Relaxed structures: In2Se3-oct on SnSb2Te4

In the stack, the two sheets are strained by up to about 3% to share a cell.

The stack (In18Sb14Se27Sn7Te28), relaxed in r2SCAN+rVV10:
94
Lattice="11.7704 0 0 -5.8852 10.1934 0 0 0 35.3185" pbc="T T F"
Te 0 0.001 7.101
Te 7.57 1.454 7.098
Te 3.362 2.911 7.099
Te -0.842 4.369 7.099
Te 6.726 5.827 7.098
Te 2.52 7.279 7.098
Te -1.68 8.739 7.098
Sb 2.524 0.485 8.701
Sb 10.086 1.942 8.701
Sb 5.883 3.4 8.712
Sb 1.686 4.858 8.704
Sb -2.523 6.306 8.706
Sb 5.047 7.763 8.705
Sb 0.838 9.224 8.703
Te 5.049 0.974 10.653
Te 0.842 2.425 10.66
Te 8.406 3.887 10.653
Te 4.205 5.335 10.651
Te -0.001 6.794 10.653
Te -4.209 8.252 10.655
Te 3.364 9.709 10.657
Sn 0.001 0 12.528
Sn 7.563 1.448 12.53
Sn 3.359 2.914 12.528
Sn -0.838 4.372 12.532
Sn 6.732 5.826 12.528
Sn 2.518 7.288 12.537
Sn -1.678 8.733 12.539
Te 2.524 0.483 14.405
Te 10.091 1.947 14.412
Te 5.889 3.399 14.416
Te 1.683 4.848 14.396
Te -2.527 6.314 14.39
Te 5.038 7.763 14.409
Te 0.843 9.224 14.373
Sb 0.844 2.435 16.343
Sb 5.043 0.978 16.371
Sb 8.395 3.882 16.369
Sb 4.212 5.341 16.376
Sb 0.002 6.797 16.372
Sb -4.199 8.24 16.359
Sb 3.358 9.704 16.353
Te 5.866 10.184 17.932
Te 7.562 1.477 17.976
Te 3.389 2.891 17.972
Te -0.817 4.396 17.965
Te 6.713 5.824 17.989
Te 2.504 7.284 17.984
Te -1.679 8.717 17.982
Se 0.32 0.178 21.54
Se 4.231 0.192 21.489
Se 8.171 0.151 21.499
Se -1.667 3.544 21.507
Se 2.249 3.579 21.501
Se 6.192 3.567 21.475
Se -3.606 6.974 21.482
Se 0.307 6.963 21.474
Se 4.252 6.968 21.488
In 4.233 4.7 22.85
In -1.646 8.107 22.848
In 2.281 1.316 22.89
In 6.206 1.302 22.853
In 10.114 1.297 22.899
In 0.292 4.707 22.867
In 8.15 4.707 22.852
In 2.271 8.083 22.859
In 6.204 8.093 22.879
Se 0.31 2.441 24.593
Se 4.244 2.441 24.576
Se 8.15 2.442 24.582
Se -1.657 5.839 24.571
Se 2.273 5.83 24.576
Se 6.193 5.828 24.576
Se -3.608 9.227 24.584
Se 0.31 9.231 24.571
Se 4.23 9.221 24.59
In 0.31 2.434 27.098
In 4.23 2.437 27.087
In 8.151 2.431 27.092
In -1.648 5.829 27.081
In 2.276 5.836 27.086
In 6.198 5.835 27.089
In -3.613 9.227 27.092
In 0.308 9.23 27.082
In 4.234 9.232 27.096
Se 0.314 0.168 28.398
Se 4.234 0.172 28.388
Se 8.152 0.166 28.393
Se -1.657 3.569 28.392
Se 2.273 3.573 28.393
Se 6.191 3.569 28.391
Se -3.609 6.96 28.391
Se 0.31 6.966 28.387
Se 4.236 6.963 28.394
